Relaxed surfaces of Ba2Au2Bi (Immm)

Miller indices refer to the conventional cell with roughly a = 5.0 Å, b = 7.0 Å, c = 9.2 Å. A slab's termination, or an adsorbate's site, needn't be the most stable one. Unless it was free, the lattice is the bulk crystal's, which may come from another functional.

A (010) slab with CO added as an adsorbate (6 Au, 6 Ba, 3 Bi, 1 C and 1 O atoms), relaxed in RPBE with the first 10 atoms held:
17
Lattice="5.1489 0 0 0 9.2871 0 0 0 25.7561" pbc="T T F"
Au 0 0 6.623
Ba 2.574 2.052 8.004
Ba 2.574 7.235 8.004
Bi 0 4.644 8.43
Au 0 0 9.525
Au 2.574 4.644 10.229
Bi 2.574 0 11.628
Ba 0 2.656 11.628
Ba 0 6.631 11.628
Au 2.574 4.644 13.027
Au 0.01 0 13.66
Bi 5.135 4.644 14.824
Ba 2.545 2.029 15.299
Ba 2.545 7.258 15.299
Au 5.085 0 16.503
C 3.198 0 17.862
O 3.224 0 19.028

A (121) slab (12 Au, 12 Ba and 6 Bi atoms), relaxed in r2SCAN+rVV10:
30
Lattice="6.1916 0 0 -1.6148 9.2797 0 0 0 30.3604" pbc="T T F"
Ba 2.476 7.935 7.792
Au 2.726 4.676 7.947
Au -0.679 8.591 8.606
Bi 5.369 1.775 8.735
Ba -0.36 5.286 8.901
Ba 2.274 2.164 10.378
Au 1.075 7.976 10.786
Bi 3.226 5.531 11.338
Au 5.284 3.154 11.37
Ba 4.11 9.014 11.719
Ba 0.223 5.817 13.267
Au 0.62 2.441 13.552
Bi 2.749 0.014 13.881
Au 3.263 6.819 14.059
Ba 3.664 3.464 14.42
Ba 5.935 0.285 15.941
Au 4.72 6.21 16.301
Bi 0.658 3.735 16.479
Au 2.787 1.308 16.808
Ba 1.569 7.212 17.093
Ba 3.874 4.015 18.641
Au 4.315 0.595 18.99
Bi 4.758 7.498 19.023
Au 0.716 5.053 19.574
Ba 1.133 1.585 19.982
Ba 2.152 7.743 21.459
Bi 4.229 1.975 21.625
Au 2.471 4.438 21.754
Au -0.934 8.353 22.413
Ba -0.684 5.095 22.568

A (211) slab (12 Au, 12 Ba and 6 Bi atoms), relaxed in r2SCAN+rVV10:
30
Lattice="6.1916 0 0 3.3182 10.9497 0 0 0 28.5366" pbc="T T F"
Au 2.226 3.709 7.935
Ba 8.148 7.064 8.082
Bi 8.57 10.705 8.743
Ba 5.367 3.551 9.071
Au 5.042 6.8 9.137
Ba 2.18 1.039 9.995
Au 6.526 8.872 10.294
Bi 2.63 4.957 11.018
Au 5.282 1.033 11.374
Ba 3.285 8.763 11.59
Au 6.761 3.124 12.329
Ba 5.937 6.352 12.448
Bi 6.475 10.228 13.241
Au 2.837 6.226 13.742
Ba 3.642 2.934 13.791
Ba 6.375 0.672 14.746
Au 4.307 8.33 14.794
Bi 6.861 4.328 15.296
Ba 7.399 8.204 16.089
Au 3.257 0.483 16.208
Ba 3.859 5.793 16.946
Au 4.736 2.574 17.162
Bi 4.515 9.599 17.518
Au 6.81 5.684 18.243
Ba 1.647 2.567 18.541
Au 8.294 7.756 19.399
Ba 4.651 0.055 19.465
Bi 4.766 3.851 19.793
Ba 5.188 7.492 20.455
Au 4.918 10.848 20.602

A (123) slab (12 Au, 12 Ba and 6 Bi atoms), relaxed in r2SCAN+rVV10:
30
Lattice="6.1916 0 0 0.331 12.1221 0 0 0 27.6426" pbc="T T F"
Ba 0.982 0.441 7.978
Au 4.057 1.353 8.343
Bi 5.068 10.093 8.704
Au 5.219 7.206 9.1
Ba 2.112 8.328 9.397
Ba 3.723 4.221 9.859
Au 0.58 5.467 10.554
Au 0.973 11.145 10.834
Bi 0.659 2.39 10.854
Ba 3.808 0.278 11.4
Ba 5.552 8.338 12.118
Au 2.538 9.541 12.527
Bi 2.616 6.279 12.718
Au 2.773 3.16 12.981
Ba 5.876 4.353 13.647
Ba 1.091 0.289 13.996
Au 4.194 1.482 14.661
Bi 4.683 10.486 14.924
Au 4.761 7.223 15.115
Ba 1.746 8.427 15.525
Ba 3.159 4.365 16.242
Bi 0.116 2.252 16.789
Au 6.325 5.619 16.809
Au 0.527 11.298 17.088
Ba 3.244 0.422 17.783
Ba 5.187 8.436 18.246
Au 2.08 9.559 18.542
Bi 2.231 6.671 18.938
Au 2.91 3.29 19.3
Ba 5.986 4.202 19.665

A (141) slab (14 Au, 14 Ba and 7 Bi atoms), relaxed in r2SCAN+rVV10:
35
Lattice="9.4192 0 0 0.334 10.3416 0 0 0 26.333" pbc="T T F"
Au 0.977 10.275 7.811
Ba 3.875 0.551 8.045
Ba 2.395 7.355 8.639
Au 5.584 8.024 8.612
Bi 3.436 3.91 8.721
Ba 9.462 2.908 9.433
Au 5.98 2.478 9.499
Ba 7.961 9.809 10.16
Bi 8.922 6.365 10.293
Au 2.011 10.335 10.496
Au 2.118 5.104 11.091
Ba 5.573 5.522 11.055
Bi 4.822 8.977 11.808
Ba 3.704 2.166 11.965
Au 7.205 2.483 12.003
Au 7.485 7.679 12.71
Ba 1.522 8.033 12.834
Bi 0.451 1.203 13.166
Ba 9.133 4.715 13.499
Au 3.17 5.07 13.623
Au 3.45 10.266 14.33
Ba 6.617 0.241 14.368
Bi 5.834 3.772 14.525
Au 8.537 7.644 15.242
Ba 5.082 7.226 15.278
Au 8.644 2.413 15.837
Bi 1.733 6.384 16.04
Ba 2.695 2.939 16.173
Au 4.675 10.271 16.834
Ba 1.194 9.841 16.9
Bi 7.219 8.839 17.612
Au 5.072 4.724 17.721
Ba 8.26 5.394 17.694
Ba 6.446 1.856 18.288
Au 0.259 2.473 18.522

A (134) slab (28 Au, 28 Ba and 14 Bi atoms), relaxed in r2SCAN+rVV10:
70
Lattice="12.3833 0 0 2.3654 16.353 0 0 0 26.4801" pbc="T T F"
Bi 13.454 14.992 8.149
Ba 9.208 5.356 8.421
Ba 3.018 5.355 8.451
Au 6.103 6.275 8.696
Au 12.296 6.301 8.718
Au 7.152 12.165 8.68
Au 13.434 12.196 8.805
Ba 4.142 13.337 8.811
Ba 10.336 13.452 8.802
Bi 0.67 2.931 9.504
Bi 6.869 3.032 9.567
Ba 5.867 9.324 9.84
Ba 11.981 9.332 9.912
Au 9.045 16.242 9.949
Au 2.997 16.33 9.878
Ba 9.922 1.249 10.255
Ba 3.84 1.289 10.274
Au 2.723 10.669 10.348
Au 8.95 10.709 10.32
Bi 2.767 7.534 11.131
Bi 8.952 7.426 11.182
Au 2.652 4.213 11.495
Au 8.861 4.274 11.507
Ba 7.655 13.622 11.561
Ba 13.825 13.694 11.611
Au 4.659 15.028 11.696
Au 10.811 14.931 11.775
Ba 5.825 5.597 11.896
Ba 12.052 5.569 11.907
Bi 4.726 11.682 12.398
Bi 11.022 11.691 12.62
Ba 1.028 1.579 12.917
Ba 7.218 1.557 12.957
Au 4.854 8.623 13.104
Au 11.021 8.642 13.113
Au 4.172 2.881 13.367
Au 10.339 2.901 13.376
Ba 7.976 9.967 13.523
Ba 1.782 9.945 13.563
Bi 6.537 16.185 13.86
Bi 12.833 16.194 14.082
Ba 9.368 5.926 14.584
Ba 3.141 5.954 14.573
Au 6.748 12.946 14.705
Au 12.9 12.849 14.784
Ba 3.734 14.183 14.87
Ba 9.903 14.255 14.919
Au 6.332 7.25 14.973
Au 12.541 7.31 14.985
Bi 12.427 3.989 15.349
Bi 6.241 4.097 15.298
Au 12.47 0.855 16.132
Au 6.244 0.815 16.16
Ba 11.353 10.235 16.206
Ba 5.271 10.274 16.225
Au 8.514 11.635 16.531
Ba 3.212 2.191 16.568
Ba 9.326 2.2 16.641
Au 2.178 11.546 16.602
Bi 8.325 8.492 16.913
Bi 2.14 8.593 16.976
Ba 7.223 14.424 17.678
Ba 13.417 14.539 17.669
Au 4.124 15.681 17.675
Au 2.898 5.222 17.762
Au 9.091 5.249 17.784
Au 10.407 15.712 17.8
Ba 12.175 6.169 18.029
Ba 5.985 6.167 18.059
Bi 4.105 12.884 18.331

A (132) slab (12 Au, 12 Ba and 6 Bi atoms), relaxed in r2SCAN+rVV10:
30
Lattice="6.1916 0 0 2.5424 13.273 0 0 0 27.5132" pbc="T T F"
Au 0.802 0.058 8.015
Ba 4.013 10.141 8.924
Ba 2.08 2.961 8.993
Bi 3.416 6.38 9.204
Au 5.11 3.991 9.797
Au 4.996 12.965 10.311
Ba 5.524 0.678 10.81
Ba 6.483 6.936 10.905
Bi 7.386 10.405 11.083
Au 3.3 8.196 11.548
Au 6.836 3.689 11.98
Ba 3.668 4.882 12.648
Bi 2.733 1.42 12.995
Ba 4.342 11.177 13.002
Au 7.357 12.363 13.674
Au 4.784 7.849 13.839
Bi 6.865 5.519 14.518
Ba 7.799 9.036 14.511
Ba 5.931 2.057 14.865
Au 2.762 3.25 15.533
Au 2.649 12.016 15.965
Bi 4.755 9.808 16.431
Ba 3.115 0.004 16.608
Ba 4.074 6.262 16.703
Au 7.145 7.248 17.202
Au 4.488 2.948 17.717
Bi 6.183 0.56 18.309
Ba 1.327 3.978 18.52
Ba 1.936 10.072 18.59
Au 2.605 6.882 19.498

A (001) slab (6 Au, 6 Ba and 3 Bi atoms), relaxed in r2SCAN+rVV10:
15
Lattice="5.0192 0 0 0 6.8033 0 0 0 28.607" pbc="T T F"
Ba 0 0 8.073
Bi 0 3.402 9.649
Au 2.51 1.435 9.706
Au 2.51 5.369 9.706
Ba 0 0 11.696
Ba 2.51 3.402 12.396
Bi 2.51 0 14.303
Au 0 2.016 14.303
Au 0 4.787 14.303
Ba 2.51 3.402 16.211
Ba 0 0 16.911
Au 2.51 1.435 18.901
Au 2.51 5.369 18.901
Bi 0 3.402 18.958
Ba 0 0 20.534

A (102) slab (14 Au, 14 Ba and 7 Bi atoms), relaxed in r2SCAN+rVV10:
35
Lattice="6.8033 0 0 0 13.5143 0 0 0 26.4497" pbc="T T F"
Ba 0 9.225 8.037
Au 1.447 12.24 8.325
Au 5.356 12.24 8.325
Ba 0 1.944 8.43
Bi 0 5.643 8.465
Ba 3.402 4.56 9.495
Bi 3.402 0.88 9.731
Au 2.022 7.506 9.935
Au 4.781 7.506 9.935
Ba 3.402 10.616 10.252
Ba 0 12.923 11.209
Au 1.399 2.565 11.37
Au 5.405 2.565 11.37
Bi 0 9.305 11.617
Ba 0 5.686 11.977
Ba 3.402 8.028 13.051
Bi 3.402 4.428 13.225
Au 1.999 11.185 13.225
Au 4.805 11.185 13.225
Ba 3.402 0.827 13.398
Ba 0 3.169 14.473
Bi 0 13.064 14.833
Au 1.399 6.29 15.08
Au 5.405 6.29 15.08
Ba 0 9.447 15.241
Ba 3.402 11.754 16.198
Au 2.022 1.349 16.515
Au 4.781 1.349 16.515
Bi 3.402 7.975 16.718
Ba 3.402 4.295 16.954
Bi 0 3.212 17.985
Ba 0 6.911 18.02
Au 1.447 10.13 18.124
Au 5.356 10.13 18.124
Ba 0 13.144 18.413

A (031) slab (12 Au, 12 Ba and 6 Bi atoms), relaxed in r2SCAN+rVV10:
30
Lattice="5.0192 0 0 2.5096 13.9919 0 0 0 28.0846" pbc="T T F"
Ba 5.019 6.104 8.016
Au 2.51 13.487 8.124
Au 2.51 4.303 8.783
Bi 2.51 8.635 8.847
Ba 5.019 11.279 8.998
Ba 2.51 1.164 9.769
Au 5.019 8.249 10.525
Au 2.51 12.809 10.855
Bi 5.019 3.49 10.974
Ba 2.51 6.086 11.516
Ba 2.51 9.801 12.312
Au 2.51 3.022 12.697
Bi 5.019 12.304 12.978
Au 5.019 7.61 13.21
Ba 5.019 0.876 13.471
Ba 5.019 4.593 14.613
Au 2.51 11.851 14.875
Bi 2.51 7.157 15.106
Au 2.51 2.447 15.388
Ba 5.019 9.659 15.773
Ba 5.019 13.375 16.569
Bi 5.019 1.978 17.111
Au 5.019 6.652 17.23
Au 2.51 11.211 17.56
Ba 2.51 4.305 18.316
Ba 2.51 8.181 19.087
Bi 5.019 10.825 19.237
Au 2.51 1.166 19.302
Au 5.019 5.974 19.96
Ba 2.51 13.356 20.068
